Relaxed structures from a DFT study of the aqueous cleavage of the Si-O bond of Si(OSiH3)(OH)2-OH (a cluster model of SiO2) by HF with H3O⁺; 3 further explicit waters, its parts already together

They can include metastable forms and fragments. Learned potentials proposed many of the starting structures.

The reactants' complex (1 F, 16 H, 8 O and 2 Si atoms, charge +1, singlet), relaxed in B3LYP-D4 in a continuum of water:
27
pbc="F F F"
O -0.064 1.381 1.199
Si -0.569 1.233 -0.355
O -1.586 -0.046 -0.394
O -1.259 2.573 -0.9
Si -1.691 4.166 -0.958
O 0.741 0.83 -1.257
F 2.976 -1.337 1.281
O -0.903 -2.299 1.081
O 0.907 -0.881 2.354
O 0.57 -3.405 -0.948
O 2.172 -1.426 -1.026
H 0.226 -1.515 1.96
H -2.029 -0.283 -1.224
H -1.462 4.783 0.369
H -0.867 4.842 -1.985
H -3.124 4.242 -1.319
H 1.342 1.527 -1.566
H -0.622 1.848 1.843
H 0.023 -3.51 -1.742
H -1.323 -1.554 0.593
H -1.614 -2.743 1.571
H 1.88 -1.096 1.882
H 0.617 0.015 2.032
H -0.051 -3.133 -0.228
H 2.562 -1.387 -0.055
H 1.518 -2.229 -1.054
H 1.631 -0.596 -1.153

The products' complex (1 F, 16 H, 8 O and 2 Si atoms, charge +1, singlet), relaxed in B3LYP-D4 in a continuum of water:
27
pbc="F F F"
O -0.272 -0.565 1.708
Si 1.098 0.309 1.746
O 2.146 -0.054 0.57
O 0.683 1.861 1.805
Si 0.217 3.294 1.133
O -1.051 -0.047 -1.968
F 1.885 -0.026 3.107
O -2.189 0.688 0.193
O -0.925 -2.578 -1.76
O 1.422 0.862 -1.888
O -0.146 -3.092 0.835
H -0.229 -1.52 1.427
H 1.942 0.244 -0.351
H 0.228 3.175 -0.344
H -1.145 3.624 1.609
H 1.171 4.34 1.564
H -0.116 0.329 -1.956
H -0.726 -3.715 1.303
H -1.645 0.205 0.858
H -3.092 0.346 0.285
H -1.539 0.275 -1.116
H -0.294 -2.987 -2.374
H -0.614 -2.82 -0.854
H 1.958 0.566 -2.643
H 1.462 1.833 -1.906
H 0.747 -3.466 0.918
H -0.975 -1.079 -1.902

An intermediate (1 F, 16 H, 8 O and 2 Si atoms, charge +1, singlet), relaxed in B3LYP-D4 in a continuum of water:
27
pbc="F F F"
O -0.159 0.403 -1.346
Si -1.332 0.287 -0.116
O -0.297 -0.935 0.621
O -2.6 -0.782 -0.21
Si -4.157 -0.708 -0.745
O -1.213 1.283 1.234
F -2.241 1.503 -0.951
O 1.674 -1.101 -1.997
O 1.144 1.834 2.494
O 3.654 -0.464 -0.432
O 1.91 -0.447 1.611
H -0.343 1.061 -2.033
H -0.771 -1.541 1.209
H -4.924 0.345 -0.034
H -4.773 -2.026 -0.46
H -4.215 -0.456 -2.206
H 0.261 1.733 2.053
H -1.719 2.106 1.147
H 2.483 -0.888 -1.42
H 1.424 -2.026 -1.822
H 4.077 0.379 -0.67
H 1.762 0.494 1.984
H 1.551 2.615 2.087
H 4.378 -1.109 -0.354
H 0.86 -0.463 -1.69
H 0.962 -0.691 1.153
H 2.603 -0.404 0.895

An intermediate (1 F, 16 H, 8 O and 2 Si atoms, charge +1, singlet), relaxed in B3LYP-D4 in a continuum of water:
27
pbc="F F F"
O -2.681 -0.521 0.397
Si -1.417 0.509 0.688
O -0.648 -0.242 -0.852
O -1.279 1.966 -0.07
Si -1.566 3.546 0.305
O -0.077 -0.041 1.548
F -2.125 1.164 2.09
O -0.262 -2.874 -0.876
O 2.373 -2.787 -0.087
O 2.287 -0.356 0.6
O 1.684 0.885 -1.653
H -3.38 -0.489 1.067
H -0.508 -1.233 -0.874
H -3.01 3.777 0.55
H -1.131 4.353 -0.858
H -0.792 3.954 1.503
H -0.094 0.17 2.495
H 0.166 0.197 -1.213
H 2.081 0.581 -2.486
H -0.434 -3.285 -1.74
H -0.862 -3.322 -0.258
H 2.368 -1.365 0.349
H 1.438 -2.954 -0.36
H 2.55 -3.399 0.644
H 1.365 -0.241 1.029
H 2.225 0.151 -0.265
H 1.728 1.855 -1.675

An intermediate (1 F, 16 H, 8 O and 2 Si atoms, charge +1, singlet), relaxed in B3LYP-D4 in a continuum of water:
27
pbc="F F F"
O 1.329 -0.167 -0.714
Si 0.723 0.323 0.972
O 1.967 1.407 0.978
O 0.88 -1.25 1.41
Si 0.531 -2.191 2.722
O -0.765 0.761 0.234
F 0.103 0.825 2.458
O -0.087 -2.009 -1.99
O -1.277 0.538 -2.19
O 1.258 1.683 -2.609
O -2.771 1.709 1.489
H 1.407 0.553 -1.408
H 1.995 1.987 1.753
H 1.301 -1.742 3.907
H 0.918 -3.577 2.375
H -0.919 -2.141 3.025
H -1.003 0.67 -0.803
H -3.601 1.366 1.12
H -0.517 -2.686 -1.442
H 0.864 -0.939 -1.156
H 0.354 -2.497 -2.704
H -0.522 1.029 -2.581
H -1.05 -0.405 -2.342
H 1.831 1.563 -3.384
H 1.4 2.601 -2.324
H -1.558 1.129 0.776
H -2.791 1.46 2.428

An intermediate (1 F, 16 H, 8 O and 2 Si atoms, charge +1, singlet), relaxed in B3LYP-D4 in a continuum of water:
27
pbc="F F F"
O -0.844 -0.45 -2.602
Si 0.345 0.145 -1.615
O -0.002 1.43 -0.582
O 1.772 -0.644 -1.38
Si 3.321 -0.519 -1.93
O -0.377 -1.001 -0.311
F 0.972 1.187 -2.805
O -0.019 1.321 1.984
O -2.435 0.884 2.585
O -2.932 -0.62 0.339
O 1.033 -1.1 2.004
H -0.867 -0.048 -3.483
H 0.238 2.302 -0.931
H 3.386 -0.774 -3.389
H 4.119 -1.543 -1.217
H 3.877 0.825 -1.64
H -1.34 -0.879 -0.064
H -0.021 1.422 0.966
H 0.444 0.444 2.145
H 0.147 -1.119 0.524
H -1.014 1.186 2.267
H 0.765 -1.731 2.693
H -2.748 0.368 1.803
H -3.396 -0.142 -0.368
H -2.986 1.683 2.616
H -3.436 -1.441 0.463
H 1.997 -1.186 1.925
